Relaxed structures: Pnma BaCO3(001) on P63/mmc MoTe2(0001)

2 cells of BaCO3(001) on 6 of MoTe2(0001), with [100] along [1-100]; the film is strained by −0.1% and −2.1% in the plane and +0.9% along its normal. The learned potential PET-MAD placed the film on the substrate, for up to three pairs of terminations. DFT then relaxed up to 6 Å on each side of the interface, with the rest of the substrate held and the rest of the film rigid, and the same atoms of each slab alone.

The interface (20 Ba, 20 C, 24 Mo, 60 O and 48 Te atoms), relaxed in r2SCAN+rVV10:
172
Lattice="0 6.1415 0 -10.6375 0 0 0 0 64" pbc="T T F"
Te -8.87 1.024 7.619
Te -5.324 1.024 7.619
Te -1.778 1.024 7.619
Te -7.097 4.094 7.619
Te -3.551 4.094 7.619
Te -0.005 4.094 7.619
Mo -7.099 2.048 9.408
Mo -3.553 2.048 9.408
Mo -0.007 2.048 9.408
Mo -8.871 5.119 9.408
Mo -5.326 5.119 9.408
Mo -1.78 5.119 9.408
Te -8.87 1.024 11.202
Te -5.325 1.024 11.202
Te -1.779 1.024 11.202
Te -7.098 4.094 11.202
Te -3.552 4.094 11.202
Te -0.006 4.094 11.202
Te -7.092 2.047 14.68
Te -3.546 2.047 14.68
Te 0 2.047 14.68
Te -8.865 5.118 14.68
Te -5.319 5.118 14.68
Te -1.773 5.118 14.68
Mo -8.865 1.024 16.475
Mo -5.319 1.024 16.475
Mo -1.773 1.024 16.475
Mo -7.092 4.094 16.475
Mo -3.546 4.094 16.475
Mo 0 4.094 16.475
Te -7.092 2.047 18.27
Te -3.546 2.047 18.27
Te 0 2.047 18.27
Te -8.865 5.118 18.27
Te -5.319 5.118 18.27
Te -1.773 5.118 18.27
Te -8.865 1.024 21.799
Te -5.319 1.024 21.799
Te -1.773 1.024 21.799
Te -7.092 4.094 21.799
Te -3.546 4.094 21.799
Te 0 4.094 21.799
Mo -7.092 2.047 23.595
Mo -3.546 2.047 23.595
Mo 0 2.047 23.595
Mo -8.865 5.118 23.595
Mo -5.319 5.118 23.595
Mo -1.773 5.118 23.595
Te -8.865 1.024 25.39
Te -5.319 1.024 25.39
Te -1.773 1.024 25.39
Te -7.092 4.094 25.39
Te -3.546 4.094 25.39
Te 0 4.094 25.39
Te -10.614 2.041 28.856
Te -7.081 2.039 28.898
Te -3.544 2.04 28.852
Te -8.845 5.113 28.872
Te -5.315 5.112 28.871
Te -1.76 5.109 28.876
Mo -1.762 1.049 30.642
Mo -8.872 1.007 30.677
Mo -5.285 1.01 30.673
Mo -10.604 4.073 30.658
Mo -7.081 4.102 30.677
Mo -3.553 4.07 30.656
Te -7.078 2.024 32.448
Te -1.763 5.131 32.394
Te -3.521 2.04 32.469
Te -0.001 2.039 32.469
Te -8.865 5.109 32.477
Te -5.292 5.11 32.47
O -9.655 2.975 35.667
O -4.36 2.98 35.667
Ba -1.688 3.834 35.746
Ba -7.009 3.901 35.703
O -3.219 5.844 36.402
O -0.159 5.842 36.403
O -8.548 5.879 36.402
O -5.468 5.88 36.4
C -9.649 2.835 36.935
C -4.367 2.838 36.935
C -9.672 5.872 37.023
C -4.344 5.872 37.021
O -8.532 2.813 37.595
O -5.483 2.816 37.595
O -3.253 2.778 37.602
O -0.125 2.776 37.602
O -9.671 5.91 38.327
O -4.345 5.91 38.325
Ba -7.007 0.734 38.497
Ba -1.69 0.722 38.503
Ba -9.664 3.763 40.003
Ba -4.352 3.764 40.003
O -7.011 4.726 40.163
O -1.692 4.723 40.163
O -8.11 1.697 40.896
O -5.903 1.7 40.899
O -2.792 1.697 40.896
O -0.584 1.7 40.899
C -7.008 4.77 41.45
C -1.689 4.77 41.45
C -7.008 1.7 41.556
C -1.689 1.7 41.556
O -8.111 4.766 42.111
O -5.902 4.771 42.105
O -2.792 4.766 42.111
O -0.583 4.771 42.105
O -7.009 1.656 42.85
O -1.69 1.656 42.85
Ba -9.666 0.67 42.996
Ba -4.347 0.67 42.996
Ba -7.007 3.79 44.511
Ba -1.688 3.79 44.511
O -9.67 2.805 44.656
O -4.351 2.805 44.656
O -8.563 5.826 45.4
O -5.452 5.843 45.395
O -3.245 5.826 45.4
O -0.133 5.843 45.395
C -9.668 2.761 45.95
C -4.349 2.761 45.95
C -9.668 5.833 46.056
C -4.349 5.833 46.056
O -8.562 2.756 46.606
O -5.452 2.77 46.611
O -3.243 2.756 46.606
O -0.133 2.77 46.611
O -9.67 5.875 47.35
O -4.351 5.875 47.35
Ba -7.007 0.719 47.496
Ba -1.688 0.719 47.496
Ba -9.666 3.741 49.011
Ba -4.348 3.741 49.011
O -7.011 4.727 49.157
O -1.692 4.727 49.157
O -8.11 1.697 49.897
O -5.903 1.7 49.9
O -2.792 1.697 49.897
O -0.584 1.7 49.9
C -7.008 4.77 50.451
C -1.689 4.77 50.451
C -7.008 1.7 50.557
C -1.689 1.7 50.557
O -8.111 4.766 51.112
O -5.902 4.771 51.105
O -2.792 4.766 51.112
O -0.583 4.771 51.105
O -7.009 1.65 51.843
O -1.691 1.65 51.843
Ba -9.665 0.686 52.01
Ba -4.347 0.686 52.01
Ba -7.007 3.811 53.492
Ba -1.688 3.811 53.492
O -9.668 2.871 53.638
O -4.349 2.871 53.638
O -8.551 5.859 54.467
O -5.46 5.866 54.461
O -3.232 5.859 54.467
O -0.141 5.866 54.461
C -9.668 2.785 54.938
C -4.349 2.785 54.938
C -9.666 5.909 55.127
C -4.347 5.909 55.127
O -8.544 2.749 55.556
O -3.225 2.749 55.556
O -5.471 2.756 55.56
O -0.153 2.756 55.56
Ba -7.006 0.813 56.324
Ba -1.687 0.813 56.324
O -9.668 6.064 56.392
O -4.35 6.064 56.392

The strained slab of Pnma BaCO3(001) alone (20 Ba, 20 C and 60 O atoms), relaxed in r2SCAN+rVV10:
100
Lattice="0 6.1415 0 -10.6375 0 0 0 0 34.56" pbc="T T F"
O -9.667 2.974 6.905
O -4.348 2.974 6.905
Ba -7.007 3.872 6.961
Ba -1.688 3.872 6.961
O -8.543 5.824 7.716
O -5.471 5.825 7.716
O -3.224 5.824 7.717
O -0.153 5.825 7.716
C -9.666 2.838 8.173
C -4.348 2.838 8.173
C -9.667 5.853 8.337
C -4.348 5.853 8.337
O -8.55 2.798 8.836
O -5.464 2.8 8.837
O -3.231 2.798 8.836
O -0.145 2.8 8.837
O -9.667 5.929 9.637
O -4.348 5.929 9.637
Ba -7.007 0.736 9.784
Ba -1.688 0.736 9.784
Ba -9.666 3.756 11.273
Ba -4.347 3.756 11.273
O -7.01 4.72 11.439
O -1.691 4.72 11.439
O -8.109 1.694 12.173
O -5.902 1.697 12.176
O -2.79 1.694 12.173
O -0.583 1.697 12.176
C -7.007 4.767 12.727
C -1.688 4.767 12.727
C -7.006 1.697 12.833
C -1.688 1.697 12.833
O -8.109 4.763 13.388
O -5.901 4.768 13.382
O -2.791 4.763 13.388
O -0.582 4.768 13.382
O -7.008 1.653 14.127
O -1.689 1.653 14.127
Ba -9.665 0.667 14.273
Ba -4.346 0.667 14.273
Ba -7.005 3.788 15.787
Ba -1.687 3.788 15.787
O -9.669 2.803 15.932
O -4.35 2.803 15.932
O -8.562 5.823 16.677
O -5.45 5.84 16.672
O -3.243 5.823 16.677
O -0.132 5.84 16.672
C -9.667 2.759 17.227
C -4.348 2.759 17.227
C -9.667 5.83 17.333
C -4.348 5.83 17.333
O -8.561 2.753 17.883
O -5.451 2.768 17.888
O -3.242 2.753 17.883
O -0.132 2.768 17.888
O -9.669 5.873 18.627
O -4.35 5.873 18.627
Ba -7.006 0.717 18.773
Ba -1.687 0.717 18.773
Ba -9.665 3.738 20.288
Ba -4.346 3.738 20.288
O -7.009 4.724 20.433
O -1.691 4.724 20.433
O -8.109 1.694 21.173
O -5.902 1.697 21.176
O -2.79 1.694 21.173
O -0.583 1.697 21.176
C -7.007 4.767 21.727
C -1.688 4.767 21.727
C -7.006 1.697 21.833
C -1.688 1.697 21.833
O -8.109 4.763 22.389
O -5.901 4.768 22.382
O -2.791 4.763 22.389
O -0.582 4.768 22.382
O -7.008 1.647 23.12
O -1.689 1.647 23.12
Ba -9.664 0.683 23.287
Ba -4.346 0.683 23.287
Ba -7.006 3.808 24.769
Ba -1.687 3.808 24.769
O -9.667 2.868 24.915
O -4.348 2.868 24.915
O -8.549 5.856 25.744
O -5.459 5.863 25.738
O -3.231 5.856 25.744
O -0.14 5.863 25.738
C -9.667 2.782 26.214
C -4.348 2.782 26.214
C -9.665 5.906 26.404
C -4.346 5.906 26.404
O -8.543 2.746 26.833
O -3.224 2.746 26.833
O -5.47 2.753 26.837
O -0.151 2.753 26.837
Ba -7.005 0.81 27.601
Ba -1.686 0.81 27.601
O -9.667 6.061 27.669
O -4.348 6.061 27.669
